Relaxed structures from a DFT study of interstitial H in amorphous In-Ga-Zn oxide (In:Ga:Zn = 2:1:1)

They can include metastable forms and reference structures, such as a clean host or a free molecule. Learned potentials proposed many of the starting structures, and made any amorphous part.

A periodic cell (Ga18HIn36O99Zn18, charge +1), relaxed in r2SCAN:
172
Lattice="13.1901 0 0 0 13.1901 0 0 0 13.1901" pbc="T T T"
O 12.999 12.881 0.004
O 1.929 1.393 0.079
O 6.472 4.09 0.128
In 7.025 2.072 0.181
O 4.395 6.55 0.204
O 11.054 1.815 0.304
O 2.813 4.321 0.331
O 1.277 10.242 0.308
O 10.01 11.473 0.383
Ga 9.306 4.907 0.523
In 5.696 11.575 0.592
O 11.127 4.987 0.672
In 9.803 9.523 0.724
Zn 4.695 4.472 0.798
O 4.692 2.317 0.997
Ga 1.948 2.959 1.135
Zn 7.183 7.332 1.052
O 11.8 8.81 1.133
O 4.221 10.115 1.054
O 8.701 3.222 1.186
O 0.127 3.322 1.166
O 2.043 7.138 1.506
In 0.564 11.811 1.645
Zn 12.42 1.618 1.703
In 3.89 8.167 1.663
O 8.273 5.83 1.854
Zn 9.832 1.856 1.952
O 8.526 8.541 2.013
O 4.436 12.853 1.983
O 7.075 1.127 2.103
O 7.154 11.347 2.099
Ga 5.224 1.27 2.398
O 5.848 7.905 2.511
In 12 4.629 2.564
O 9.761 0.094 2.719
In 7.42 4.037 2.695
O 2.445 2.538 2.842
O 5.458 4.677 2.809
Zn 6.936 9.566 2.839
Ga 7.994 12.825 2.826
O 13.15 0.342 2.885
O 12.276 10.924 2.907
O 11.231 2.744 3.028
Ga 12.053 9.11 2.978
O 1.999 11.282 2.983
Ga 3.582 12.06 3.405
In 1.696 6.753 3.534
In 9.123 7.023 3.459
O 3.111 8.338 3.596
O 0.532 4.986 3.665
O 10.807 5.872 3.749
O 0.006 7.994 3.846
Zn 1.363 1.333 3.92
In 11.414 12.62 3.922
O 5.138 2.004 4.033
In 3.784 3.635 4.01
In 5.325 6.503 4.002
O 10.525 8.602 4.044
O 8.312 3.025 4.239
O 4.726 10.826 4.188
O 3.409 5.643 4.343
O 7.565 13.005 4.641
O 2.707 0.021 4.666
Zn 10.236 2.776 4.738
O 7.421 9.813 4.699
O 7.425 6.62 4.778
Zn 1.273 11.63 4.768
Ga 3.753 9.386 4.92
Zn 9.344 9.753 5.083
In 11.861 7.102 5.228
In 6.791 1.983 5.281
O 10.316 11.355 5.293
O 10.685 0.936 5.411
O 0.643 2.123 5.511
In 6.245 11.486 5.534
In 0.333 4.144 5.588
O 4.842 7.929 5.555
O 12.908 12.289 5.628
O 2.362 10.298 5.709
O 3.183 2.991 5.949
O 11.481 3.708 5.948
O 5.972 3.908 6.076
In 6.923 8.425 6.238
In 9.166 12.949 6.235
O 5.252 0.085 6.265
Zn 12.41 1.133 6.34
O 0.285 6.108 6.296
Zn 7.374 5.298 6.437
In 3.311 0.903 6.515
O 10.413 6.478 6.619
O 12.132 8.732 6.798
In 11.888 10.835 6.772
O 8.861 9.081 6.934
O 7.794 1.345 6.995
O 5.529 10.01 6.956
Ga 4.437 3.732 7.099
O 8.774 4.147 7.06
Ga 10.519 4.727 7.116
O 7.649 11.802 7.218
In 4.262 7.166 7.428
O 6.518 6.791 7.497
Zn 0.531 7.617 7.49
O 2.367 8.249 7.728
In 2.14 10.528 7.69
Zn 10.233 7.933 7.798
O 10.423 11.95 7.927
In 6.318 0.11 8.031
O 3.931 5.217 8.041
O 2.481 12.741 7.963
O 4.525 2.138 8.083
O 12.68 1.15 8.235
O 0.151 10.942 8.39
In 8.227 2.711 8.519
In 8.743 10.478 8.552
O 11.22 4.438 8.823
Zn 0.603 12.948 8.806
O 9.94 1.622 8.933
In 5.313 10.086 9.031
O 4.634 8.13 9.24
Zn 7.059 7.292 9.332
O 10.566 9.303 9.284
Ga 10.091 13.058 9.373
In 11.82 2.52 9.496
O 9.024 7.016 9.465
O 0.396 7.945 9.539
O 3.108 10.402 9.521
O 5.415 12.126 9.546
O 7.241 9.339 9.604
O 6.698 1.414 9.669
Zn 12.514 9.691 9.676
O 8.003 4.233 9.814
Ga 4.973 2.207 9.875
O 8.613 12.11 9.908
Zn 4.158 5.34 9.998
In 2.605 8.259 9.957
In 3.275 12.45 10.131
In 9.835 5.15 10.309
Ga 10.028 8.097 10.624
O 1.232 12.829 10.622
O 5.082 3.808 10.672
O 5.845 6.464 10.724
O 3.776 1.192 10.774
O 2.711 6.301 10.783
H 0.857 4.494 10.914
Ga 13.016 6.785 10.873
O 11.022 0.176 10.963
O 11.22 6.725 10.965
In 7.076 12.877 11.092
O 13.147 2.289 11.209
O 10.591 3.249 11.222
In 6.845 4.772 11.416
O 0.262 5.035 11.449
Zn 7.482 9.469 11.603
O 12.255 9.973 11.603
Ga 0.732 0.784 11.944
Ga 10.118 1.561 11.942
O 3.519 8.79 11.857
O 8.366 1.206 12.032
Ga 5.028 7.588 11.983
O 9.257 8.86 12.04
O 8.73 5.522 12.127
O 6.72 11.103 12.082
O 0.64 7.562 12.312
In 11.478 11.798 12.27
O 3.578 11.961 12.259
In 12.188 3.624 12.601
O 5.912 0.366 12.746
In 3.877 0.864 12.84
O 6.485 8.308 12.795
Ga 3.022 10.319 12.844
In 2.257 6.211 12.859
Ga 13.118 9.07 13.012

A periodic cell (Ga18HIn36O99Zn18, charge +1), relaxed in HSE06:
172
Lattice="13.1901 0 0 0 13.1901 0 0 0 13.1901" pbc="T T T"
O 1.946 1.419 0.055
O 6.453 4.06 0.064
In 7.027 2.071 0.183
O 4.396 6.572 0.209
O 11.05 1.796 0.308
O 2.813 4.342 0.346
O 1.289 10.237 0.322
O 10.058 11.431 0.411
Ga 9.284 4.895 0.519
In 5.707 11.587 0.607
O 11.106 4.962 0.667
In 9.828 9.488 0.708
Zn 4.707 4.461 0.799
O 4.687 2.304 1.001
O 4.242 10.111 1.029
Ga 1.949 2.971 1.129
Zn 7.171 7.337 1.052
O 11.815 8.808 1.142
O 8.671 3.225 1.205
O 0.127 3.329 1.157
O 2.058 7.161 1.499
Zn 12.416 1.648 1.735
In 3.893 8.185 1.668
In 0.564 11.81 1.658
Zn 9.826 1.851 1.943
O 8.27 5.822 1.859
O 8.539 8.53 1.997
O 4.456 12.85 2.007
O 7.086 1.109 2.087
O 7.152 11.35 2.109
Ga 5.244 1.268 2.394
O 5.842 7.91 2.512
In 11.976 4.65 2.553
O 9.765 0.093 2.738
In 7.438 4.044 2.733
O 2.438 2.558 2.839
O 5.487 4.676 2.81
Zn 6.966 9.563 2.838
Ga 8.001 12.822 2.832
O 13.146 0.345 2.891
O 12.294 10.921 2.921
O 11.212 2.772 3.017
Ga 12.055 9.111 2.985
O 2.006 11.319 2.988
Ga 3.587 12.081 3.426
In 1.692 6.76 3.506
In 9.119 7.027 3.451
O 3.107 8.344 3.593
O 0.497 5.021 3.654
O 10.802 5.896 3.74
Zn 1.373 1.347 3.935
O 0.003 7.992 3.851
In 11.422 12.612 3.928
O 5.168 2.017 4.02
In 3.792 3.626 4
In 5.32 6.508 3.989
O 10.518 8.604 4.039
O 4.713 10.841 4.218
O 8.3 3.012 4.258
O 3.414 5.637 4.283
O 7.567 12.993 4.643
O 2.718 0.034 4.691
Zn 10.235 2.76 4.74
O 7.423 9.806 4.702
O 7.416 6.622 4.761
Zn 1.286 11.634 4.782
Ga 3.743 9.388 4.918
Zn 9.35 9.753 5.1
In 11.857 7.113 5.228
In 6.785 1.98 5.307
O 10.328 11.354 5.303
O 10.691 0.923 5.414
O 0.611 2.17 5.487
In 6.253 11.483 5.533
In 0.281 4.17 5.563
O 4.826 7.926 5.551
O 12.908 12.284 5.633
O 2.364 10.297 5.729
O 3.205 2.966 5.922
O 11.453 3.724 5.945
O 5.971 3.889 6.104
In 6.914 8.425 6.226
In 9.171 12.941 6.218
O 5.288 0.086 6.294
Zn 12.42 1.143 6.342
O 0.257 6.107 6.302
Zn 7.353 5.295 6.447
In 3.353 0.895 6.535
O 10.429 6.481 6.625
O 12.127 8.751 6.795
In 11.892 10.847 6.784
O 8.844 9.077 6.94
O 7.814 1.335 6.998
O 5.555 10.006 6.953
Ga 4.415 3.733 7.094
O 8.762 4.158 7.08
Ga 10.503 4.735 7.123
O 7.67 11.789 7.196
In 4.255 7.177 7.421
O 6.509 6.807 7.485
Zn 0.523 7.615 7.496
O 2.36 8.252 7.739
In 2.128 10.534 7.701
Zn 10.223 7.937 7.795
O 10.419 11.941 7.939
In 6.372 0.069 8.045
O 3.913 5.234 8.01
O 2.492 12.738 7.96
O 4.475 2.15 8.082
O 12.687 1.171 8.24
O 0.151 10.944 8.394
In 8.244 2.701 8.516
In 8.738 10.473 8.548
O 11.196 4.421 8.828
Zn 0.623 12.971 8.802
O 9.941 1.614 8.964
In 5.311 10.083 9.013
O 4.63 8.136 9.223
Zn 7.047 7.304 9.325
O 10.553 9.297 9.292
Ga 10.077 13.047 9.38
In 11.815 2.522 9.499
O 9.009 7 9.472
O 3.117 10.405 9.506
O 5.421 12.109 9.539
O 6.69 1.404 9.65
O 0.401 7.941 9.559
O 7.235 9.352 9.605
Zn 12.509 9.685 9.685
O 8.021 4.196 9.829
Ga 4.971 2.2 9.851
In 2.611 8.257 9.949
O 8.565 12.13 9.864
Zn 4.136 5.34 9.975
In 3.287 12.445 10.129
In 9.829 5.139 10.318
O 5.083 3.812 10.612
Ga 10.011 8.082 10.618
O 1.258 12.852 10.613
O 5.831 6.463 10.716
O 3.805 1.174 10.772
O 2.709 6.312 10.793
H 0.847 4.488 10.903
O 11.214 6.721 10.944
Ga 13.011 6.778 10.884
O 10.987 0.134 10.983
In 7.074 12.886 11.105
O 13.121 2.269 11.214
O 10.594 3.237 11.232
In 6.831 4.769 11.38
O 0.236 5.016 11.425
Zn 7.479 9.485 11.608
O 12.279 9.981 11.619
O 3.517 8.798 11.841
Ga 0.745 0.784 11.944
Ga 10.119 1.55 11.942
O 8.364 1.205 12.04
Ga 5.022 7.588 11.978
O 9.26 8.863 12.032
O 8.716 5.502 12.123
O 6.757 11.13 12.118
O 0.619 7.532 12.339
In 11.498 11.792 12.294
O 3.572 11.967 12.257
In 12.184 3.609 12.602
O 5.909 0.371 12.752
In 3.883 0.868 12.829
O 6.488 8.297 12.772
Ga 3.029 10.324 12.839
In 2.276 6.226 12.866
Ga 13.136 9.064 13.021
O 13.033 12.859 13.187

A periodic cell (Ga18HIn36O99Zn18, charge -1), relaxed in r2SCAN:
172
Lattice="13.1901 0 0 0 13.1901 0 0 0 13.1901" pbc="T T T"
O 12.961 12.966 0.032
O 1.948 1.387 0.099
O 6.429 4.15 0.074
In 6.973 2.15 0.287
O 4.331 6.525 0.267
O 1.269 10.343 0.278
O 9.987 11.506 0.339
O 10.878 1.775 0.366
O 2.78 4.33 0.475
Ga 9.222 4.837 0.518
In 9.772 9.556 0.647
In 5.667 11.574 0.587
O 11.051 4.922 0.686
Zn 4.693 4.53 0.846
O 4.742 2.329 1.029
Zn 7.131 7.336 0.974
O 11.788 8.844 1.064
O 4.189 10.096 1.1
Ga 1.91 2.937 1.202
O 0.073 3.242 1.165
O 8.569 3.274 1.384
O 1.923 7.315 1.363
Zn 12.334 1.525 1.6
In 3.916 8.104 1.633
In 0.569 11.846 1.643
O 8.247 5.886 1.758
Zn 9.716 1.846 2.03
O 8.516 8.569 1.953
O 4.438 12.883 2.036
O 7.054 1.027 2.105
O 7.114 11.289 2.106
Ga 5.229 1.306 2.469
O 5.874 7.897 2.531
In 11.876 4.504 2.559
O 9.74 0.036 2.753
O 5.396 4.786 2.815
Ga 7.977 12.76 2.808
O 13.158 0.359 2.881
O 2.485 2.498 2.877
Ga 12.006 9.134 2.917
Zn 6.934 9.533 2.863
O 12.259 10.94 2.867
In 7.441 4.268 3.013
O 1.985 11.263 2.994
O 11.167 2.644 3.096
In 1.531 6.712 3.299
In 9.147 7.022 3.339
Ga 3.562 12.059 3.407
H 2.874 5.343 3.466
O 0.391 4.962 3.628
O 10.788 5.857 3.734
O 3.243 7.976 3.663
O 13.168 8.022 3.774
Zn 1.393 1.325 3.944
In 11.431 12.625 3.924
O 5.226 2.166 4.046
In 3.787 3.789 4.016
O 10.505 8.592 4.001
In 5.406 6.569 4.117
O 4.676 10.784 4.17
O 8.272 2.904 4.323
O 7.529 6.067 4.489
O 7.543 12.915 4.624
O 7.389 9.723 4.75
O 2.732 13.178 4.718
Zn 10.184 2.734 4.831
Zn 1.278 11.636 4.787
Ga 3.703 9.318 4.851
Zn 9.319 9.695 5.105
In 11.873 7.09 5.185
O 10.355 11.274 5.281
O 10.705 0.881 5.428
In 6.77 1.832 5.395
In 6.186 11.495 5.494
O 0.674 2.083 5.555
In 0.357 4.109 5.557
O 4.518 5.359 5.574
O 4.942 8.108 5.59
O 2.297 10.195 5.637
O 12.91 12.27 5.636
O 3.208 2.989 5.862
O 11.54 3.636 5.977
O 0.33 6.094 6.213
In 9.195 12.838 6.189
O 5.329 0.148 6.331
Zn 12.404 1.141 6.372
Zn 7.405 5.208 6.402
In 6.833 8.668 6.529
In 3.323 0.941 6.574
O 10.514 6.454 6.637
O 6.299 3.497 6.77
O 12.141 8.714 6.754
In 11.902 10.809 6.784
O 7.928 1.144 7.022
Ga 4.447 3.818 7.016
O 8.903 4.133 6.979
O 8.887 9.059 6.97
Ga 10.617 4.705 7.138
O 5.439 10.211 7.056
O 7.697 11.622 7.12
In 4.241 6.95 7.26
O 6.612 6.777 7.39
Zn 0.52 7.566 7.471
In 2.164 10.469 7.636
O 2.36 8.197 7.682
Zn 10.226 7.88 7.817
O 2.463 12.677 7.947
O 10.426 11.949 7.963
O 4.167 2.209 8.103
In 6.478 13.084 8.094
O 3.828 5.142 8.162
O 12.608 1.071 8.279
In 8.047 2.768 8.343
O 0.17 10.885 8.383
In 8.798 10.476 8.603
O 11.317 4.474 8.85
Zn 0.601 12.896 8.804
O 9.874 1.769 8.948
O 4.648 8.051 9.065
In 5.246 10.03 9.131
Ga 10.012 0.002 9.297
Zn 7.039 7.202 9.295
O 10.572 9.288 9.297
O 9.031 7.002 9.432
In 11.816 2.524 9.515
O 0.376 7.848 9.492
O 3.068 10.371 9.497
O 6.593 1.406 9.568
O 7.236 9.318 9.567
O 5.402 12.072 9.62
O 8.003 4.26 9.709
Zn 12.546 9.632 9.686
O 8.44 12.284 9.716
Ga 4.864 2.163 9.777
In 2.615 8.219 9.904
Zn 4.186 5.232 10.014
In 3.255 12.411 10.15
In 9.837 5.121 10.284
Ga 9.994 8.077 10.625
O 1.207 12.801 10.646
O 5.067 3.693 10.7
O 5.883 6.398 10.678
O 3.739 1.144 10.784
O 10.875 0.22 10.947
Ga 13.003 6.754 10.931
O 3.098 6.462 10.987
O 11.196 6.734 10.997
In 7.053 12.953 11.14
O 13.1 2.257 11.232
O 10.641 3.306 11.253
In 6.848 4.676 11.345
Zn 7.341 9.407 11.596
O 12.223 10.068 11.577
O 0.41 5.205 11.713
O 3.611 8.923 11.742
Ga 0.759 0.808 11.948
Ga 10.056 1.652 11.949
Ga 4.851 7.427 11.899
O 8.274 1.378 12.006
O 9.163 8.842 12.007
O 8.725 5.429 12.086
O 0.769 7.807 12.116
O 6.836 11.136 12.14
In 11.459 11.894 12.245
O 3.616 11.963 12.302
In 12.306 3.777 12.536
O 6.327 8.234 12.725
O 5.91 0.373 12.79
In 3.9 0.907 12.847
In 2.087 6.115 12.836
Ga 3.033 10.306 12.842
Ga 13.129 9.158 12.958

A periodic cell (Ga18HIn36O99Zn18, charge -1), relaxed in HSE06:
172
Lattice="13.1901 0 0 0 13.1901 0 0 0 13.1901" pbc="T T T"
O 6.42 4.119 0.038
O 12.992 12.934 0.019
O 1.964 1.401 0.08
In 6.974 2.138 0.274
O 4.334 6.535 0.265
O 1.273 10.335 0.297
O 10.868 1.71 0.379
O 9.997 11.472 0.357
O 2.782 4.334 0.457
Ga 9.212 4.826 0.513
In 9.777 9.532 0.643
In 5.669 11.574 0.597
O 11.042 4.901 0.674
Zn 4.696 4.524 0.837
O 4.747 2.309 1.02
Zn 7.119 7.337 0.981
O 0.078 3.25 1.147
O 11.782 8.857 1.071
O 4.204 10.076 1.077
Ga 1.915 2.944 1.189
O 8.552 3.273 1.381
O 1.946 7.284 1.367
Zn 12.326 1.567 1.638
In 3.911 8.099 1.639
In 0.566 11.85 1.655
O 8.251 5.877 1.76
O 8.518 8.557 1.949
Zn 9.704 1.836 2.018
O 7.072 1.017 2.087
O 7.108 11.29 2.111
O 4.457 12.876 2.054
Ga 5.253 1.3 2.456
In 11.861 4.538 2.546
O 5.862 7.891 2.539
O 9.74 0.031 2.778
O 5.403 4.779 2.814
Ga 7.98 12.754 2.813
O 13.15 0.364 2.886
O 2.485 2.522 2.868
Ga 11.999 9.143 2.92
Zn 6.945 9.527 2.863
O 12.268 10.944 2.878
In 7.44 4.268 3.008
O 1.99 11.302 2.995
O 11.15 2.683 3.072
In 1.525 6.725 3.296
In 9.149 7.019 3.33
Ga 3.566 12.079 3.427
H 2.873 5.352 3.523
O 0.376 4.983 3.596
O 10.797 5.89 3.733
O 3.216 8.012 3.652
O 13.155 8.02 3.759
In 11.434 12.62 3.932
Zn 1.401 1.349 3.953
O 5.256 2.164 4.028
In 3.8 3.776 4.02
O 10.491 8.601 3.995
In 5.413 6.556 4.113
O 4.67 10.804 4.197
O 8.261 2.925 4.331
O 7.531 6.074 4.476
O 7.546 12.914 4.627
O 2.735 0.004 4.733
O 7.393 9.726 4.749
Zn 10.184 2.728 4.813
Zn 1.288 11.643 4.797
Ga 3.697 9.328 4.851
Zn 9.325 9.704 5.12
In 11.868 7.133 5.197
O 10.358 11.285 5.297
O 10.711 0.881 5.427
In 6.773 1.841 5.398
O 0.647 2.149 5.524
In 0.296 4.152 5.521
In 6.202 11.499 5.497
O 4.542 5.352 5.565
O 4.924 8.099 5.578
O 12.909 12.274 5.637
O 2.31 10.21 5.661
O 3.259 2.946 5.852
O 11.505 3.662 5.966
O 0.316 6.109 6.198
In 9.202 12.848 6.189
O 5.352 0.142 6.343
Zn 12.42 1.159 6.366
Zn 7.379 5.199 6.399
In 6.822 8.659 6.497
In 3.361 0.923 6.587
O 10.551 6.466 6.665
O 12.193 8.755 6.712
O 6.297 3.485 6.772
In 11.908 10.823 6.788
O 7.938 1.154 7.015
Ga 4.449 3.802 7.02
O 8.886 4.163 7.02
O 8.858 9.058 6.975
O 5.475 10.204 7.039
Ga 10.604 4.714 7.149
O 7.713 11.639 7.121
In 4.245 6.945 7.248
O 6.609 6.791 7.376
Zn 0.52 7.585 7.467
In 2.144 10.474 7.649
O 2.367 8.197 7.691
Zn 10.106 7.826 7.858
O 2.476 12.674 7.944
O 10.423 11.941 7.975
O 4.165 2.204 8.113
O 3.832 5.145 8.142
In 6.499 13.084 8.096
O 12.635 1.102 8.273
In 8.071 2.757 8.349
O 0.166 10.895 8.389
In 8.791 10.475 8.598
Zn 0.623 12.92 8.803
O 11.291 4.447 8.859
O 9.882 1.745 8.961
O 4.664 8.057 9.04
In 5.253 10.035 9.097
Zn 6.993 7.23 9.292
O 10.545 9.265 9.298
Ga 10.004 13.171 9.316
In 11.812 2.512 9.522
O 8.997 6.982 9.452
O 0.389 7.861 9.511
O 3.089 10.371 9.479
O 6.602 1.392 9.563
O 7.231 9.332 9.57
O 5.409 12.063 9.6
O 8.021 4.205 9.747
Zn 12.526 9.631 9.689
O 8.434 12.268 9.725
Ga 4.879 2.155 9.774
In 2.638 8.216 9.884
Zn 4.157 5.226 10.006
In 3.273 12.404 10.151
In 9.83 5.098 10.299
Ga 9.977 8.058 10.63
O 1.243 12.828 10.635
O 5.071 3.699 10.666
O 5.861 6.395 10.678
O 3.779 1.123 10.786
Ga 13 6.758 10.935
O 10.863 0.196 10.962
O 3.077 6.466 10.979
O 11.192 6.721 10.963
In 7.053 12.944 11.145
O 13.088 2.243 11.236
O 10.649 3.291 11.274
In 6.836 4.685 11.331
Zn 7.344 9.42 11.604
O 12.225 10.09 11.585
O 0.409 5.204 11.703
O 3.592 8.915 11.734
Ga 4.847 7.432 11.904
Ga 0.767 0.804 11.95
O 8.276 1.357 12.013
Ga 10.058 1.639 11.959
O 9.166 8.832 12.012
O 8.716 5.418 12.085
O 0.724 7.783 12.161
O 6.83 11.144 12.152
In 11.454 11.899 12.277
O 3.609 11.957 12.3
In 12.323 3.779 12.524
O 6.335 8.221 12.709
O 5.909 0.362 12.79
In 3.905 0.897 12.841
In 2.085 6.115 12.83
Ga 3.032 10.301 12.841
Ga 13.123 9.172 12.961

A periodic cell (Ga18In36O99Zn18), relaxed in r2SCAN:
171
Lattice="13.1901 0 0 0 13.1901 0 0 0 13.1901" pbc="T T T"
O 6.456 4.101 0.041
O 1.978 1.354 0.116
O 12.987 12.947 0.062
O 4.379 6.497 0.242
In 7.049 2.13 0.29
O 1.298 10.332 0.322
O 10.947 1.808 0.381
O 10.012 11.48 0.409
O 2.851 4.271 0.464
Ga 9.287 4.85 0.535
In 5.724 11.564 0.603
O 11.111 4.941 0.709
In 9.817 9.521 0.687
Zn 4.746 4.487 0.837
Zn 7.148 7.333 0.969
O 4.779 2.299 1.059
O 11.836 8.821 1.101
O 4.232 10.122 1.109
Ga 1.939 2.909 1.186
O 0.12 3.256 1.181
O 8.621 3.279 1.378
O 1.99 7.125 1.453
Zn 12.374 1.549 1.648
In 3.893 8.124 1.57
In 0.585 11.836 1.678
O 8.28 5.886 1.77
Zn 9.774 1.868 2.045
O 8.519 8.557 1.968
O 4.466 12.839 2.009
O 7.126 1.021 2.12
O 7.159 11.289 2.135
Ga 5.302 1.23 2.444
O 5.856 7.886 2.49
In 11.989 4.549 2.578
O 9.79 0.059 2.773
O 5.466 4.637 2.832
Ga 8.038 12.749 2.839
O 13.157 0.344 2.909
O 2.451 2.475 2.881
Zn 6.926 9.518 2.853
O 12.303 10.909 2.919
In 7.52 4.279 3.018
Ga 12.078 9.096 2.955
O 2.016 11.271 3.014
O 11.239 2.684 3.092
In 9.168 7.029 3.355
Ga 3.596 12.058 3.415
In 1.698 6.708 3.476
O 3.171 8.26 3.549
O 0.528 4.949 3.668
O 10.812 5.845 3.739
O 0.02 7.97 3.831
Zn 1.366 1.3 3.967
In 3.816 3.603 3.972
In 5.285 6.508 3.971
O 10.536 8.584 4.015
In 11.447 12.599 3.952
O 5.158 1.947 4.08
O 4.731 10.811 4.205
O 8.345 2.909 4.309
O 3.396 5.613 4.341
O 7.458 6.133 4.492
O 7.412 9.715 4.736
O 7.587 12.929 4.657
O 2.734 13.178 4.714
Zn 10.263 2.729 4.811
Zn 1.299 11.607 4.8
Ga 3.745 9.352 4.865
Zn 9.352 9.7 5.102
In 11.88 7.067 5.213
In 6.8 1.893 5.338
O 10.348 11.294 5.311
O 10.727 0.886 5.462
In 6.234 11.483 5.534
O 0.682 2.083 5.578
In 0.389 4.115 5.598
O 4.884 7.945 5.559
O 2.36 10.227 5.701
O 12.934 12.254 5.659
O 3.194 3 5.909
O 11.54 3.678 5.978
O 6.038 3.801 6.194
In 9.199 12.883 6.233
O 5.316 0.096 6.339
O 0.304 6.087 6.294
Zn 12.437 1.108 6.396
Zn 7.418 5.248 6.384
In 6.878 8.564 6.421
In 3.341 0.902 6.549
O 10.439 6.456 6.613
O 12.126 8.699 6.804
In 11.912 10.801 6.802
O 7.868 1.256 7.028
O 8.835 4.116 7.027
O 8.889 9.066 6.967
O 5.473 10.07 7.026
Ga 4.425 3.722 7.089
Ga 10.571 4.711 7.131
O 7.686 11.695 7.185
O 6.575 6.78 7.432
In 4.228 7.194 7.425
Zn 0.518 7.564 7.53
In 2.173 10.506 7.688
Zn 10.269 7.906 7.808
O 2.349 8.243 7.769
O 3.917 5.236 7.99
O 10.451 11.943 7.961
O 2.495 12.712 7.977
O 4.385 2.148 8.097
In 6.437 13.178 8.093
O 12.683 1.1 8.293
O 0.179 10.902 8.411
In 8.246 2.703 8.488
In 8.799 10.473 8.602
O 11.287 4.457 8.836
Zn 0.628 12.905 8.843
O 9.992 1.682 8.951
In 5.299 10.071 9.126
O 4.622 8.126 9.238
Zn 7.124 7.235 9.31
O 10.589 9.308 9.31
O 9.087 7.009 9.443
Ga 10.112 13.114 9.364
In 11.89 2.542 9.53
O 0.381 7.873 9.544
O 3.1 10.409 9.538
O 6.691 1.414 9.635
O 7.262 9.319 9.584
O 5.437 12.104 9.614
O 8.062 4.253 9.747
Zn 12.548 9.656 9.715
Ga 4.96 2.168 9.842
O 8.549 12.227 9.805
Zn 4.237 5.317 9.914
In 2.56 8.294 10.038
In 3.291 12.443 10.171
In 9.889 5.143 10.322
O 5.111 3.78 10.59
O 5.926 6.413 10.641
Ga 10.039 8.096 10.641
O 1.246 12.804 10.67
O 3.795 1.179 10.807
O 10.973 0.199 10.992
O 3.121 6.456 10.962
O 11.234 6.748 11.03
Ga 13.039 6.758 10.985
In 7.129 12.929 11.163
O 13.148 2.26 11.257
O 10.683 3.298 11.251
In 6.882 4.715 11.353
Zn 7.389 9.397 11.61
O 12.247 10.047 11.616
O 0.446 5.196 11.729
O 3.586 8.907 11.842
Ga 4.876 7.425 11.876
Ga 0.772 0.791 11.978
O 8.356 1.343 12.024
Ga 10.133 1.639 11.97
O 9.205 8.838 12.034
O 8.762 5.448 12.112
O 6.849 11.117 12.138
O 0.841 7.803 12.155
In 11.477 11.864 12.31
O 3.644 11.984 12.299
In 12.337 3.771 12.561
O 6.356 8.218 12.705
O 5.965 0.372 12.796
In 2.147 6.06 12.849
In 3.94 0.89 12.876
Ga 3.056 10.351 12.878
Ga 13.166 9.143 12.991
